Relaxed surfaces of GeSb2Te4 (R3m)

Miller indices refer to the conventional cell with roughly a = 4.3 Å, c = 41.7 Å. A slab's termination, or an adsorbate's site, needn't be the most stable one. Unless it was free, the lattice is the bulk crystal's, which may come from another functional.

A (11-20) slab (4 Ge, 8 Sb and 16 Te atoms), relaxed in RPBE with the first 14 atoms held:
28
Lattice="7.3567 0 0 2.4522 14.1185 0 0 0 20.6511" pbc="T T F"
Te 6.131 1.399 9.264
Te 1.226 4.373 9.264
Sb 3.678 6.102 9.264
Te 6.131 8.161 9.264
Sb 8.583 10.148 9.264
Te 3.678 11.916 9.264
Ge 6.131 14.086 9.264
Te 2.452 1.399 11.387
Te 4.904 4.373 11.387
Sb 7.357 6.102 11.387
Te 2.452 8.161 11.387
Sb 4.904 10.148 11.387
Te 7.357 11.916 11.387
Ge 2.452 14.086 11.387
Te 4.804 4.662 7.045
Te 2.461 1.327 7.219
Te 7.408 11.805 7.185
Sb 7.292 6.027 7.284
Sb 5.006 10.194 7.312
Te 2.446 8.191 7.391
Ge 2.638 14.011 7.421
Ge 6.316 14.011 13.23
Te 6.125 8.191 13.26
Sb 8.684 10.194 13.339
Te 6.139 1.327 13.432
Sb 3.613 6.027 13.367
Te 3.73 11.805 13.466
Te 1.126 4.662 13.606

A (11-20) slab (4 Ge, 8 Sb and 16 Te atoms), relaxed in RPBE with the first 14 atoms held:
28
Lattice="7.3567 0 0 2.4522 14.1185 0 0 0 20.6511" pbc="T T F"
Te 4.804 4.662 5.795
Te 7.408 11.805 5.935
Te 2.461 1.327 5.969
Sb 7.292 6.027 6.034
Te 2.446 8.191 6.141
Sb 5.006 10.194 6.062
Ge 2.638 14.011 6.171
Te 6.131 1.399 8.014
Te 1.226 4.373 8.014
Sb 3.678 6.102 8.014
Te 6.131 8.161 8.014
Sb 8.583 10.148 8.014
Te 3.678 11.916 8.014
Ge 6.131 14.086 8.014
Te 2.476 1.497 10.153
Ge 7.327 0.178 10.301
Te 7.137 12.03 10.874
Sb 4.708 10.382 11.684
Ge 3.803 0.312 12.267
Te 6.173 1.613 12.329
Te 1.854 8.65 12.347
Te 3.57 12.594 13.018
Sb 6.325 6.553 13.1
Sb 8.406 11.223 13.32
Te 3.844 5.219 13.706
Te 5.607 9.141 14.112
Sb 2.616 7.435 14.87
Te 7.628 5.833 15.465

A (11-20) slab with N added as an adsorbate (4 Ge, 1 N, 8 Sb and 16 Te atoms, net moment 0.7 μB), relaxed in RPBE with the first 14 atoms held:
29
Lattice="7.3567 0 0 2.4522 14.1185 0 0 0 20.6511" pbc="T T F"
Te 4.804 4.662 5.795
Te 7.408 11.805 5.935
Te 2.461 1.327 5.969
Sb 7.292 6.027 6.034
Te 2.446 8.191 6.141
Sb 5.006 10.194 6.062
Ge 2.638 14.011 6.171
Te 6.131 1.399 8.014
Te 1.226 4.373 8.014
Sb 3.678 6.102 8.014
Te 6.131 8.161 8.014
Sb 8.583 10.148 8.014
Te 3.678 11.916 8.014
Ge 6.131 14.086 8.014
Ge 0.044 0.002 10.224
Te 2.512 1.359 10.158
Te 6.991 11.863 10.592
Sb 4.203 9.696 11.497
N 2.133 9.225 11.745
Te 1.75 7.2 11.864
Ge 6.352 14.116 12.174
Te 6.271 1.34 12.282
Te 3.497 12.196 12.7
Sb 8.414 10.682 12.799
Sb 5.951 5.767 13.021
Te 5.329 8.467 13.856
Te 3.712 4.311 14.094
Sb 2.347 6.679 14.648
Te 7.328 5.204 15.374
